Relaxed structures from a DFT study of an O vacancy holding one H in amorphous Ga-Zn oxide (Ga:Zn = 1:1)

They can include metastable forms and reference structures, such as a clean host or a free molecule. Learned potentials proposed many of the starting structures, and made any amorphous part.

A periodic cell (Ga36HO89Zn36, charge +1), relaxed in r2SCAN:
162
Lattice="12.613 0 0 0 12.613 0 0 0 12.613" pbc="T T T"
O 4.464 8.756 0.09
O 10.481 0.625 0.163
O 2.522 10.511 0.171
Zn 6.207 6.886 0.421
O 0.087 7.488 0.56
O 8.737 10.923 0.65
O 6.449 1.102 0.842
Zn 6.81 3.034 0.893
O 6.987 8.63 1.013
O 0.904 3.144 1.12
Zn 9.121 5.254 1.116
O 3.897 0.128 1.178
Zn 4.028 2.081 1.295
O 8.566 3.471 1.323
O 11.167 5.152 1.333
Zn 8.964 8.713 1.298
Zn 0.155 1.373 1.399
Zn 9.498 1.835 1.39
Ga 3.415 9.454 1.531
Ga 4.419 5.257 1.736
Ga 11.985 11.035 1.749
O 0.779 12.233 1.717
Ga 5.641 12.204 1.71
O 5.233 3.548 1.974
O 5.816 6.352 2.279
Ga 0.6 7.898 2.284
O 11.269 2.078 2.406
O 8.794 6.742 2.378
Ga 8.86 11.491 2.417
O 2.814 5.156 2.482
O 4.761 10.302 2.545
Zn 2.469 12.437 2.538
Ga 1.912 3.62 2.581
Ga 11.531 3.869 2.603
O 2.392 8.339 2.629
O 12.417 9.529 2.743
Zn 6.646 9.538 2.834
O 6.948 11.525 2.832
O 8.794 0.74 2.884
O 2.81 2.007 2.919
O 10.717 11.671 2.863
O 8.82 9.633 3.023
Ga 7.216 6.738 3.427
Zn 10.45 6.413 3.496
O 12.388 6.782 3.534
O 0.465 3.999 3.674
Zn 10.632 0.782 3.752
Zn 5.866 3.837 3.784
O 5.093 0.482 3.856
O 10.278 4.407 3.909
Zn 7.188 0.773 4.003
O 2.787 11.294 4.053
Ga 4.592 11.254 4.229
O 6.958 8.333 4.397
Ga 3.798 1.732 4.531
Ga 12.259 10.119 4.497
O 6.959 5.325 4.585
O 7.185 2.637 4.68
Zn 8.521 4.022 4.655
Ga 0.601 5.57 4.69
Zn 2.471 8.066 4.698
Ga 8.954 8.947 4.747
O 9.523 7.192 5.015
O 12.611 11.844 5.031
O 4.433 3.408 5.076
O 2.205 6.175 5.225
O 10.612 9.81 5.188
O 0.846 9.038 5.447
O 10.47 1.648 5.515
Zn 1.871 11.925 5.645
O 2.624 1.05 5.669
Zn 10.926 3.55 5.689
H 3.754 8.449 5.715
O 5.524 10.743 5.717
O 7.774 12.585 5.763
Zn 3.29 4.802 6.052
O 12.248 4.872 6.116
Zn 6.039 2.738 6.317
Zn 6.536 9.022 6.345
Zn 11.947 0.341 6.421
Zn 6.349 5.782 6.407
O 9.286 4.538 6.511
O 8.426 9.656 6.463
Ga 9.139 0.85 6.577
Ga 9.29 6.412 6.653
Ga 6.246 12.142 6.708
Ga 10.081 10.393 6.833
O 5.308 1.119 6.917
O 4.523 5.917 7.245
O 7.632 6.995 7.177
Ga 0.827 9.454 7.226
Zn 3.824 7.81 7.339
O 10.273 12.135 7.332
O 0.353 1.458 7.442
Zn 2.253 1.792 7.385
O 1.699 11.049 7.423
O 2.539 3.706 7.451
O 6.521 4.144 7.509
O 10.809 6.758 7.744
Ga 11.994 5.326 7.85
O 11.514 9.67 7.943
O 8.601 1.793 8.03
O 5.522 8.668 8.025
Zn 8.383 3.734 8.094
O 1.956 8.297 8.12
O 6.033 11.916 8.55
O 11.244 3.903 8.734
Ga 5.074 4.747 8.711
O 3.096 0.595 8.759
Ga 4.913 0.914 8.777
O 0.855 5.768 8.862
Ga 10.825 8.172 8.948
Zn 12.334 2.249 8.98
Zn 6.969 7.523 8.962
Ga 2.044 4.305 9.075
Ga 2.326 11.592 9.09
O 4.869 2.855 9.196
Zn 5.467 10.209 9.249
Zn 9.188 0.765 9.494
Ga 1.185 7.451 9.567
O 9.098 7.952 9.578
Zn 11.673 11.421 9.574
O 6.243 5.838 9.747
O 11.138 0.82 9.828
O 3.516 5.013 9.944
O 1.233 2.992 10.048
O 8.747 4.255 9.969
O 12.219 8.222 10.15
O 3.697 10.715 10.157
O 0.868 11.334 10.171
Ga 10.55 4.256 10.419
O 9.979 10.923 10.377
O 6.757 9.312 10.605
Zn 8.712 9.507 10.737
O 5.076 0.81 10.839
Ga 7.238 4.803 10.897
O 2.425 7.521 10.895
Ga 4.696 2.717 11.006
O 8.27 0.269 11.077
O 11.016 5.87 11.194
Zn 9.368 6.89 11.302
Zn 3.087 9.238 11.318
Ga 11.541 1.44 11.518
Ga 3.019 5.883 11.535
O 6.285 3.428 11.647
O 11.318 3.212 11.666
Ga 6.63 0.348 11.771
Ga 1.453 3.038 11.911
Zn 3.906 11.874 11.919
O 0.68 1.135 12.023
O 1.357 5.067 11.955
Zn 11.748 8.823 12.032
Ga 9.652 11.795 11.989
Zn 0.964 11.678 12.129
O 3.337 2.829 12.215
O 7.857 5.979 12.212
O 9.803 8.512 12.229
Ga 6.108 9.557 12.315
O 5.826 11.366 12.506
Ga 12.311 5.739 12.572
O 4.491 5.855 12.605
O 11.858 10.69 12.573

A periodic cell (Ga36HO89Zn36, charge +1), relaxed in HSE06:
162
Lattice="12.613 0 0 0 12.613 0 0 0 12.613" pbc="T T T"
O 4.469 8.77 0.087
O 10.456 0.636 0.153
O 2.538 10.52 0.176
Zn 6.214 6.88 0.421
O 0.085 7.475 0.57
O 8.718 10.936 0.645
O 6.446 1.107 0.835
Zn 6.8 3.04 0.88
O 6.979 8.633 1.007
O 0.915 3.145 1.123
Zn 9.124 5.245 1.119
O 3.909 0.13 1.188
Zn 4.024 2.084 1.299
O 8.553 3.471 1.324
O 11.171 5.141 1.335
Zn 8.95 8.699 1.301
Zn 0.16 1.378 1.405
Zn 9.491 1.841 1.408
Ga 3.424 9.453 1.529
Ga 4.418 5.261 1.729
O 0.778 12.239 1.733
Ga 5.649 12.211 1.702
Ga 11.997 11.028 1.756
O 5.231 3.558 1.97
O 5.819 6.346 2.275
Ga 0.602 7.898 2.284
O 11.269 2.081 2.405
O 8.79 6.736 2.381
Ga 8.859 11.487 2.411
O 2.822 5.152 2.48
O 4.76 10.3 2.548
Zn 2.475 12.431 2.538
Ga 1.913 3.627 2.582
Ga 11.533 3.867 2.607
O 2.392 8.342 2.617
Zn 6.645 9.543 2.829
O 12.428 9.528 2.753
O 6.941 11.531 2.828
O 10.714 11.667 2.844
O 8.794 0.727 2.888
O 2.81 2.019 2.921
O 8.814 9.636 3.021
Ga 7.211 6.738 3.424
Zn 10.45 6.404 3.504
O 12.392 6.779 3.531
Zn 10.633 0.775 3.741
O 0.466 4.004 3.67
Zn 5.856 3.838 3.785
O 5.089 0.49 3.862
O 10.277 4.399 3.909
Zn 7.19 0.773 4.009
O 2.801 11.297 4.055
Ga 4.6 11.265 4.219
O 6.961 8.331 4.387
Ga 3.79 1.731 4.531
Ga 12.27 10.104 4.506
O 6.954 5.328 4.579
O 7.178 2.643 4.673
Zn 8.512 4.028 4.66
Ga 0.6 5.571 4.689
Zn 2.476 8.053 4.693
Ga 8.956 8.942 4.74
O 9.529 7.193 5.017
O 0.001 11.823 5.046
O 4.427 3.403 5.074
O 2.205 6.162 5.217
O 10.615 9.802 5.174
O 10.469 1.635 5.512
O 0.854 9.029 5.453
Zn 1.877 11.915 5.646
O 2.616 1.049 5.663
Zn 10.925 3.547 5.685
H 3.776 8.44 5.71
O 5.523 10.76 5.712
O 7.761 12.598 5.776
Zn 3.287 4.798 6.066
O 12.251 4.87 6.113
Zn 6.029 2.738 6.308
Zn 6.536 9.052 6.331
Zn 11.94 0.337 6.42
Zn 6.36 5.771 6.414
O 8.437 9.651 6.448
O 9.289 4.533 6.506
Ga 9.144 0.837 6.575
Ga 9.3 6.404 6.647
Ga 6.231 12.157 6.711
Ga 10.094 10.379 6.82
O 5.299 1.126 6.924
O 7.649 6.976 7.178
Ga 0.831 9.446 7.227
O 4.53 5.908 7.252
Zn 3.833 7.806 7.348
O 10.268 12.118 7.317
Zn 2.238 1.79 7.376
O 1.709 11.031 7.429
O 0.343 1.449 7.451
O 2.525 3.706 7.461
O 6.52 4.132 7.512
O 10.81 6.743 7.744
Ga 12.003 5.322 7.846
O 11.515 9.64 7.918
O 8.617 1.786 8.022
O 5.537 8.673 8.017
Zn 8.383 3.724 8.091
O 1.954 8.285 8.12
O 6.019 11.926 8.546
O 11.255 3.91 8.739
Ga 5.079 4.744 8.713
O 3.09 0.59 8.756
Ga 4.898 0.918 8.776
O 0.858 5.764 8.861
Zn 6.969 7.516 8.942
Ga 10.835 8.162 8.935
Zn 12.338 2.251 8.987
Ga 2.047 4.304 9.084
Ga 2.328 11.588 9.089
O 4.861 2.86 9.198
Zn 5.476 10.213 9.252
Zn 9.191 0.765 9.491
Ga 1.185 7.445 9.566
O 9.115 7.963 9.576
Zn 11.675 11.449 9.631
O 6.25 5.831 9.741
O 11.134 0.835 9.844
O 3.516 5.014 9.949
O 8.752 4.254 9.967
O 1.233 2.998 10.06
O 12.22 8.214 10.141
O 3.695 10.709 10.151
O 0.877 11.344 10.176
Ga 10.553 4.263 10.415
O 9.967 10.956 10.395
O 6.765 9.335 10.613
Zn 8.728 9.508 10.739
O 5.064 0.82 10.836
Ga 7.246 4.802 10.89
O 2.42 7.521 10.895
Ga 4.691 2.724 11.003
O 8.24 0.295 11.066
O 11.014 5.867 11.205
Zn 9.374 6.898 11.295
Zn 3.089 9.237 11.321
Ga 11.532 1.452 11.532
Ga 3.013 5.886 11.534
O 6.281 3.436 11.634
O 11.312 3.219 11.66
Ga 6.607 0.363 11.765
Ga 1.456 3.039 11.916
Zn 3.909 11.865 11.925
O 0.666 1.14 12.032
O 1.357 5.067 11.963
Zn 11.748 8.811 12.037
Ga 9.591 11.838 11.985
Zn 0.962 11.674 12.14
O 3.338 2.826 12.213
O 7.864 5.976 12.202
O 9.801 8.514 12.233
Ga 6.111 9.569 12.315
O 5.826 11.376 12.504
Ga 12.31 5.733 12.577
O 4.479 5.869 12.607
O 11.899 10.664 12.59

A periodic cell (Ga36O90Zn36), relaxed in r2SCAN:
162
Lattice="12.613 0 0 0 12.613 0 0 0 12.613" pbc="T T T"
O 11.927 10.595 0.016
O 4.494 8.76 0.052
O 2.508 10.491 0.115
O 10.437 0.644 0.165
Zn 6.109 6.936 0.404
O 0.025 7.456 0.579
O 8.626 10.938 0.653
O 6.324 1.147 0.883
Zn 6.763 3.059 0.884
O 6.962 8.634 1.044
O 0.824 3.11 1.108
Zn 9.079 5.239 1.123
O 3.819 0.12 1.161
Zn 4.007 2.072 1.262
O 8.518 3.462 1.338
O 11.122 5.114 1.32
Zn 8.94 8.683 1.325
Zn 0.078 1.325 1.369
Zn 9.463 1.835 1.419
Ga 3.395 9.446 1.456
Ga 4.364 5.258 1.71
Ga 11.979 10.967 1.81
O 0.721 12.214 1.754
Ga 5.553 12.218 1.752
O 5.185 3.567 1.961
O 5.743 6.367 2.272
Ga 0.542 7.893 2.29
O 11.225 2.05 2.419
O 2.732 5.158 2.395
O 8.759 6.733 2.365
Ga 8.809 11.472 2.424
Ga 1.864 3.606 2.542
O 2.378 8.271 2.487
Zn 2.417 12.45 2.518
Ga 11.512 3.838 2.588
O 4.684 10.289 2.551
O 6.893 11.512 2.83
O 10.657 11.662 2.825
O 8.743 0.726 2.884
O 2.791 2.022 2.881
Zn 6.588 9.538 2.851
O 12.363 9.484 2.851
O 8.788 9.62 3.04
Ga 7.167 6.726 3.401
Zn 10.426 6.389 3.477
O 12.366 6.725 3.513
O 0.435 3.958 3.669
O 5.022 0.455 3.815
Zn 10.599 0.736 3.758
Zn 5.849 3.823 3.757
O 10.26 4.389 3.892
Zn 7.122 0.746 3.976
O 2.692 11.341 4.057
Ga 4.477 11.216 4.245
Zn 2.621 7.846 4.422
O 6.885 8.302 4.371
Ga 3.761 1.735 4.495
O 6.961 5.289 4.54
Zn 8.514 3.97 4.622
O 7.156 2.612 4.655
Ga 0.593 5.537 4.677
Ga 12.265 9.974 4.682
Ga 8.905 8.927 4.765
O 9.491 7.164 4.985
O 4.439 3.383 5.058
O 2.25 6.052 5.13
O 12.529 11.756 5.102
O 10.567 9.743 5.313
O 0.952 8.867 5.364
O 10.433 1.644 5.497
O 2.519 1.17 5.62
Zn 1.761 12.059 5.618
O 7.691 0.021 5.748
Zn 10.934 3.528 5.668
O 5.48 10.797 5.695
O 3.669 8.606 5.861
Zn 3.278 4.72 6.053
O 12.228 4.876 6.109
Zn 6.026 2.689 6.302
Zn 6.326 9.051 6.255
Zn 6.409 5.678 6.393
O 8.236 9.684 6.375
Zn 11.816 0.241 6.488
Ga 9.054 0.913 6.545
O 9.291 4.464 6.488
Ga 9.316 6.338 6.607
Ga 2.123 9.283 6.701
Ga 6.192 12.16 6.71
O 5.21 1.111 6.91
Ga 9.858 10.39 6.897
O 4.579 5.764 7.23
O 7.676 6.877 7.161
O 2.069 11.003 7.283
O 10.103 12.167 7.303
Zn 2.212 1.767 7.409
O 2.447 3.688 7.445
O 0.327 1.319 7.456
O 6.559 4.052 7.518
Zn 4.075 7.612 7.547
O 10.77 6.727 7.754
Ga 11.994 5.332 7.851
O 8.557 1.756 8.068
Zn 8.411 3.689 8.122
O 5.681 8.637 8.101
O 2.292 8.274 8.253
O 10.928 9.789 8.254
O 6.005 11.933 8.553
O 11.255 3.892 8.727
Ga 5.114 4.676 8.715
O 3.033 0.595 8.801
Ga 4.85 0.895 8.784
O 0.861 5.817 8.826
Zn 7.1 7.464 8.928
Zn 12.315 2.199 8.957
Ga 10.714 8.128 8.969
Ga 2.32 11.532 9.041
Ga 2.017 4.325 9.071
O 4.819 2.834 9.19
Zn 5.523 10.202 9.282
Zn 9.191 0.558 9.427
Ga 1.185 7.533 9.504
Zn 11.593 11.225 9.548
O 6.251 5.8 9.727
O 9 7.858 9.672
O 11.128 0.764 9.792
O 3.5 5.007 9.944
O 1.207 2.988 10.022
O 8.746 4.237 9.997
O 12.18 8.201 10.106
O 3.708 10.706 10.137
O 0.832 11.27 10.09
Ga 10.553 4.229 10.417
O 9.828 11.063 10.441
O 6.782 9.421 10.666
Zn 8.734 9.509 10.769
O 4.984 0.821 10.852
Ga 7.222 4.782 10.906
Ga 4.615 2.735 11
O 2.321 7.522 10.954
O 8.166 0.429 11.098
O 10.975 5.847 11.21
Zn 3.115 9.207 11.252
Zn 9.323 6.855 11.381
Ga 11.507 1.378 11.473
Ga 2.951 5.879 11.524
O 11.366 3.169 11.626
O 6.228 3.416 11.634
Ga 6.531 0.411 11.801
Ga 1.369 3.019 11.892
O 1.305 5.039 11.948
Zn 3.853 11.869 11.899
O 0.645 1.077 12.006
Zn 11.749 8.782 12.009
Ga 9.442 11.922 12.018
Zn 0.918 11.619 12.067
O 3.267 2.843 12.214
O 7.786 5.958 12.245
O 9.792 8.503 12.255
Ga 6.138 9.625 12.357
O 5.771 11.413 12.543
Ga 12.276 5.72 12.576
O 4.436 5.862 12.582

A periodic cell (Ga36HO89Zn36, net moment 1 μB), relaxed in r2SCAN:
162
Lattice="12.613 0 0 0 12.613 0 0 0 12.613" pbc="T T T"
O 11.936 10.636 0.001
O 2.537 10.444 0.126
O 10.448 0.646 0.155
Zn 6.093 6.966 0.372
O 0.002 7.45 0.538
O 8.665 10.941 0.636
O 6.33 1.184 0.839
Zn 6.767 3.083 0.868
O 6.999 8.64 1.006
O 0.845 3.156 1.105
Zn 9.08 5.263 1.11
O 3.835 0.103 1.2
Zn 3.992 2.091 1.288
O 8.531 3.483 1.304
O 11.129 5.131 1.317
Zn 8.963 8.714 1.302
Zn 0.176 1.352 1.418
Zn 9.486 1.865 1.374
Ga 3.42 9.318 1.407
Ga 4.384 5.281 1.734
Ga 11.969 11.025 1.787
O 0.773 12.214 1.777
Ga 5.559 12.431 1.939
O 5.205 3.597 1.964
Ga 0.5 7.891 2.24
O 5.747 6.424 2.251
O 11.254 2.071 2.395
O 8.775 6.747 2.362
Ga 8.792 11.502 2.405
O 2.765 5.189 2.459
O 2.318 8.239 2.455
Ga 1.88 3.642 2.552
Ga 11.524 3.86 2.585
O 4.662 9.991 2.612
Zn 2.491 12.332 2.564
O 8.731 0.759 2.843
Zn 6.62 9.55 2.812
O 12.366 9.514 2.798
O 6.886 11.49 2.796
O 10.66 11.697 2.838
O 2.76 2.043 2.873
O 8.832 9.646 3.015
Ga 7.171 6.754 3.38
Zn 10.427 6.403 3.476
O 12.364 6.768 3.529
O 5.206 0.838 3.589
Zn 10.565 0.795 3.729
O 0.446 4.004 3.672
Zn 5.886 3.778 3.765
O 10.28 4.411 3.898
Zn 7.159 0.841 3.993
O 2.779 11.285 4.113
Ga 3.814 1.751 4.443
Zn 2.458 7.926 4.444
O 6.947 8.323 4.37
Ga 4.21 10.246 4.414
O 6.95 5.326 4.529
Zn 8.534 4.058 4.648
Ga 12.289 10.053 4.592
O 7.234 2.674 4.748
Ga 0.585 5.568 4.691
Ga 8.961 8.959 4.73
O 9.527 7.199 4.995
H 3.867 8.685 4.98
O 4.44 3.429 5.064
O 0.004 11.785 5.108
O 2.216 6.164 5.203
O 10.631 9.766 5.285
O 1.003 8.968 5.359
O 10.391 1.668 5.48
O 2.593 1.13 5.576
Zn 10.924 3.541 5.68
O 5.455 10.591 5.725
Zn 1.871 12 5.673
O 7.663 12.584 5.717
Zn 3.294 4.773 6.025
O 12.227 4.885 6.116
Zn 6.013 2.705 6.316
Zn 11.835 0.317 6.416
Zn 6.39 5.712 6.373
Zn 6.551 8.941 6.363
O 8.342 9.697 6.378
Ga 9.01 0.895 6.522
O 9.287 4.537 6.513
Ga 9.292 6.406 6.62
Ga 6.107 12.089 6.595
O 5.215 1.093 6.849
Ga 9.952 10.426 6.875
O 7.626 6.987 7.127
O 4.567 5.847 7.232
Ga 1.173 9.314 7.161
Zn 2.227 1.796 7.327
O 10.14 12.204 7.264
O 0.322 1.435 7.374
O 2.487 3.715 7.418
O 2.007 10.94 7.353
O 6.539 4.1 7.508
O 10.759 6.752 7.759
Ga 11.954 5.328 7.856
Zn 4.021 7.578 7.89
O 8.542 1.764 8.044
Zn 8.4 3.697 8.103
O 5.619 8.622 8.115
O 2.247 8.185 8.202
O 11.03 9.814 8.231
O 5.978 11.907 8.463
O 3.047 0.609 8.732
Ga 4.871 0.884 8.735
O 11.227 3.877 8.717
Ga 5.1 4.682 8.705
O 0.824 5.775 8.848
Zn 12.326 2.201 8.944
Zn 7.096 7.47 8.975
Ga 10.733 8.16 8.966
Ga 2.016 4.306 9.05
Ga 2.345 11.57 9.071
O 4.824 2.834 9.172
Zn 5.525 10.232 9.285
Zn 9.203 0.606 9.421
Ga 1.151 7.467 9.545
O 9.008 7.882 9.645
Zn 11.625 11.27 9.574
O 6.236 5.82 9.721
O 11.149 0.779 9.798
O 3.491 5.052 9.892
O 1.222 2.973 10.016
O 8.728 4.243 9.979
O 12.175 8.2 10.134
O 3.719 10.717 10.142
O 0.861 11.305 10.125
Ga 10.532 4.215 10.409
O 9.854 11.062 10.418
O 6.792 9.421 10.634
O 5.015 0.796 10.811
Zn 8.742 9.526 10.755
Ga 7.216 4.797 10.899
O 2.349 7.513 10.932
Ga 4.65 2.683 10.989
O 8.171 0.416 11.077
O 10.966 5.837 11.186
Zn 3.128 9.208 11.225
Zn 9.331 6.867 11.361
Ga 11.538 1.388 11.49
Ga 2.966 5.863 11.517
O 11.358 3.177 11.627
O 6.227 3.434 11.618
Ga 6.539 0.365 11.808
Ga 1.4 3.017 11.889
O 1.311 5.04 11.921
O 0.672 1.096 12.033
Zn 11.745 8.818 12.011
Zn 3.893 11.833 11.969
Ga 9.46 11.93 11.992
Zn 0.966 11.628 12.099
O 3.293 2.828 12.198
O 7.787 5.981 12.223
O 9.799 8.517 12.228
Ga 6.165 9.649 12.344
Ga 12.268 5.704 12.547
O 4.43 5.846 12.588
O 4.535 8.709 12.596
O 5.776 11.411 12.558

A periodic cell (Ga36HO89Zn36, net moment 1 μB), relaxed in HSE06:
162
Lattice="12.613 0 0 0 12.613 0 0 0 12.613" pbc="T T T"
O 11.952 10.614 0.032
O 10.437 0.656 0.145
O 2.539 10.452 0.139
Zn 6.105 6.955 0.373
O 12.608 7.441 0.55
O 8.656 10.95 0.639
O 6.326 1.188 0.827
Zn 6.755 3.087 0.854
O 6.988 8.641 0.999
O 0.856 3.151 1.099
Zn 9.081 5.254 1.114
O 3.846 0.102 1.213
Zn 3.983 2.093 1.293
O 8.519 3.48 1.296
O 11.133 5.121 1.318
Zn 8.947 8.714 1.299
Zn 0.172 1.355 1.415
Zn 9.48 1.868 1.379
Ga 3.423 9.312 1.41
Ga 4.383 5.282 1.721
Ga 11.977 11.022 1.81
O 0.764 12.223 1.801
Ga 5.567 12.46 1.947
O 5.203 3.605 1.958
O 5.753 6.411 2.245
Ga 0.497 7.894 2.244
O 11.251 2.078 2.39
O 2.769 5.186 2.444
O 8.771 6.74 2.364
O 2.312 8.239 2.447
Ga 8.787 11.502 2.402
Ga 1.877 3.651 2.545
Ga 11.522 3.86 2.59
O 4.659 9.958 2.624
Zn 2.49 12.312 2.559
O 8.723 0.753 2.841
O 12.375 9.513 2.816
Zn 6.619 9.553 2.806
O 6.876 11.495 2.791
O 10.652 11.699 2.829
O 2.76 2.062 2.877
O 8.83 9.65 3.015
Ga 7.168 6.752 3.377
Zn 10.425 6.396 3.481
O 12.365 6.767 3.528
O 5.208 0.862 3.585
Zn 10.555 0.8 3.715
O 0.445 4.011 3.662
Zn 5.874 3.779 3.766
O 10.278 4.406 3.898
Zn 7.163 0.846 4.007
O 2.803 11.283 4.114
Ga 3.805 1.755 4.44
Zn 2.464 7.916 4.439
O 6.95 8.319 4.359
Ga 4.218 10.236 4.418
O 6.945 5.329 4.525
Ga 12.309 10.032 4.614
O 7.228 2.683 4.743
Zn 8.526 4.068 4.657
Ga 0.584 5.569 4.687
Ga 8.969 8.956 4.72
O 9.529 7.2 4.992
H 3.886 8.677 4.996
O 4.435 3.425 5.065
O 0.021 11.763 5.12
O 2.22 6.147 5.184
O 10.646 9.744 5.287
O 1.031 8.962 5.368
O 10.387 1.667 5.471
O 2.604 1.114 5.577
Zn 10.925 3.545 5.679
O 5.455 10.602 5.725
Zn 1.891 11.975 5.679
O 7.654 12.602 5.737
Zn 3.292 4.772 6.038
O 12.229 4.895 6.112
Zn 6.006 2.702 6.309
Zn 11.847 0.322 6.397
Zn 6.404 5.701 6.38
Zn 6.559 8.963 6.352
O 8.35 9.704 6.352
Ga 9.025 0.885 6.524
O 9.29 4.541 6.51
Ga 9.304 6.407 6.613
Ga 6.099 12.097 6.605
O 5.215 1.096 6.863
Ga 9.956 10.421 6.859
O 7.642 6.977 7.121
O 4.578 5.836 7.236
Ga 1.174 9.29 7.181
O 10.158 12.194 7.227
Zn 2.214 1.799 7.316
O 0.307 1.461 7.362
O 2.481 3.719 7.429
O 2.02 10.918 7.362
O 6.54 4.089 7.511
Ga 11.964 5.338 7.85
O 10.761 6.752 7.756
Zn 4.049 7.575 7.886
O 8.563 1.765 8.035
Zn 8.402 3.695 8.1
O 5.641 8.624 8.108
O 2.283 8.169 8.205
O 10.963 9.823 8.258
O 5.962 11.909 8.465
O 3.037 0.603 8.73
Ga 4.854 0.883 8.737
O 11.236 3.898 8.718
Ga 5.103 4.677 8.707
O 0.828 5.78 8.846
Zn 12.322 2.209 8.944
Zn 7.11 7.462 8.96
Ga 10.738 8.158 8.961
Ga 2.017 4.311 9.058
Ga 2.341 11.563 9.069
O 4.815 2.838 9.174
Zn 5.525 10.231 9.289
Zn 9.193 0.653 9.45
Ga 1.154 7.477 9.528
O 9.013 7.88 9.645
Zn 11.608 11.273 9.568
O 6.246 5.811 9.713
O 11.14 0.793 9.802
O 3.489 5.056 9.896
O 1.219 2.982 10.022
O 8.735 4.236 9.979
O 12.173 8.191 10.13
O 3.709 10.712 10.145
O 0.851 11.316 10.117
Ga 10.538 4.223 10.405
O 9.855 11.067 10.448
O 6.792 9.433 10.642
O 5.016 0.803 10.804
Zn 8.746 9.526 10.752
Ga 7.224 4.794 10.891
O 2.334 7.516 10.931
Ga 4.651 2.683 10.986
O 8.16 0.422 11.086
O 10.963 5.831 11.201
Zn 3.116 9.21 11.237
Zn 9.335 6.872 11.355
Ga 11.535 1.392 11.491
Ga 2.957 5.871 11.512
O 11.357 3.176 11.612
O 6.223 3.444 11.606
Ga 6.527 0.364 11.804
Ga 1.404 3.017 11.889
O 1.311 5.041 11.93
O 0.661 1.093 12.035
Zn 11.739 8.806 12.017
Zn 3.899 11.819 11.983
Ga 9.447 11.941 12.001
Zn 0.944 11.617 12.092
O 3.294 2.817 12.192
O 7.794 5.974 12.214
O 9.794 8.515 12.231
Ga 6.158 9.653 12.343
O 5.777 11.413 12.549
Ga 12.268 5.7 12.552
O 4.418 5.86 12.585
O 4.529 8.722 12.595
